Relaxed structures: P-6m2 LiPd(10-11) on I41/amd Sn(110)

3 cells of LiPd(10-11) on 3 of Sn(110), with [01-1-1] along [1-13]; the film is strained by +0.2% and −0.3% in the plane and +0.2% along its normal. The learned potential PET-MAD placed the film on the substrate, for up to three pairs of terminations. DFT then relaxed up to 6 Å on each side of the interface, with the rest of the substrate held and the rest of the film rigid, and the same atoms of each slab alone.

The interface (18 Li, 18 Pd and 18 Sn atoms), relaxed in r2SCAN+rVV10:
54
Lattice="4.7779 4.127 0 -4.7779 4.127 0 0 0 35.84" pbc="T T F"
Sn -3.18 4.132 6.524
Sn 0.005 4.132 6.524
Sn 3.19 4.132 6.524
Sn -2.378 2.068 8.511
Sn 0.807 2.068 8.511
Sn -0.785 6.195 8.511
Sn -4.768 4.132 10.645
Sn -1.582 4.132 10.645
Sn 1.603 4.132 10.645
Sn -1.004 1.973 12.696
Sn 2.221 2.011 12.693
Sn 0.629 6.122 12.674
Sn 0.053 3.959 14.747
Sn 3.241 3.937 14.775
Sn -3.213 4.091 14.779
Sn 1.984 5.95 16.553
Sn -0.983 5.896 16.767
Sn 0.383 1.842 16.961
Li 2.945 4.412 18.62
Li -1.848 3.287 18.678
Pd 0.638 5.934 18.992
Li -2.055 5.92 19.115
Pd 0.667 3.209 19.202
Pd -4.129 4.54 19.184
Li -0.772 1.796 20.84
Li -0.738 4.56 20.949
Li -0.741 7.303 20.933
Pd -2.945 3.168 21.206
Pd 1.834 4.579 21.21
Pd 1.796 1.807 21.334
Li 0.44 0.414 22.989
Li 0.443 3.196 22.99
Li 0.465 5.932 22.992
Pd -1.743 1.808 23.296
Pd 3.03 3.191 23.318
Pd -1.75 4.549 23.319
Li 1.669 1.805 25.072
Li -3.109 3.18 25.072
Li 1.669 4.556 25.072
Pd -0.523 3.183 25.369
Pd 4.255 4.558 25.369
Pd -0.523 5.934 25.369
Li -1.843 1.805 27.157
Li 2.935 3.181 27.157
Li -1.843 4.557 27.157
Pd 0.69 1.809 27.417
Pd 0.69 4.56 27.417
Pd 0.69 7.311 27.417
Li -0.587 3.182 29.388
Pd 1.956 3.184 29.386
Pd -2.821 4.559 29.386
Li 4.191 4.558 29.388
Li -0.587 5.933 29.388
Pd 1.956 5.935 29.386

The strained slab of P-6m2 LiPd(10-11) alone (18 Li and 18 Pd atoms), relaxed in r2SCAN+rVV10:
36
Lattice="4.7779 4.127 0 -4.7779 4.127 0 0 0 24" pbc="T T F"
Li -2.018 3.177 6.614
Li 2.76 4.553 6.614
Li -2.018 5.928 6.614
Pd 0.572 3.178 7.22
Pd -4.206 4.553 7.22
Pd 0.572 5.929 7.22
Li -0.8 1.802 8.836
Li -0.8 4.553 8.836
Li -0.8 7.305 8.836
Pd 1.838 1.801 9.19
Pd -2.94 3.177 9.19
Pd 1.838 4.553 9.19
Li 0.464 0.426 10.897
Li 0.464 3.177 10.897
Li 0.464 5.928 10.897
Pd -1.727 1.801 11.251
Pd 3.051 3.176 11.251
Pd -1.727 4.552 11.251
Li 1.698 1.798 12.992
Li -3.079 3.174 12.992
Li 1.698 4.55 12.992
Pd -0.494 3.176 13.288
Pd 4.284 4.552 13.288
Pd -0.494 5.928 13.288
Li -1.814 1.799 15.076
Li 2.964 3.175 15.076
Li -1.814 4.55 15.076
Pd 0.719 1.802 15.337
Pd 0.719 4.554 15.337
Pd 0.719 7.305 15.337
Li -0.558 3.176 17.308
Pd 1.985 3.177 17.306
Pd -2.792 4.553 17.306
Li 4.22 4.551 17.308
Li -0.558 5.927 17.308
Pd 1.986 5.929 17.306
